Relaxed crystal structures

SbTeSe4 (P2/m), relaxed in PBEsol:
{"group": "P2/m", "cell": {"a": 6.739, "b": 3.847, "c": 6.487, "beta": 111.45}, "sites": [["Sb", "1a", 0, 0, 0], ["Te", "1e", 0.5, 0.5, 0], ["Se", "2m", 0.2338, 0, 0.7209], ["Se", "2n", 0.2652, 0.5, 0.2787]]}

SbTeSe4 (P-1), relaxed in r2SCAN+rVV10:
{"group": "P-1", "cell": {"a": 4.128, "b": 3.991, "c": 23.185, "alpha": 94.28, "beta": 84.75, "gamma": 61.24}, "sites": [["Sb", "2i", 1.0066, 0.6939, 0.3681], ["Te", "2i", 0.8532, 0.7409, 0.1994], ["Se", "2i", 0.2459, 0.0988, 0.435], ["Se", "2i", 0.7011, 0.3156, 0.2886], ["Se", "2i", 0.1236, 0.0399, 0.1178], ["Se", "2i", 0.7538, 0.2083, 0.0394]]}
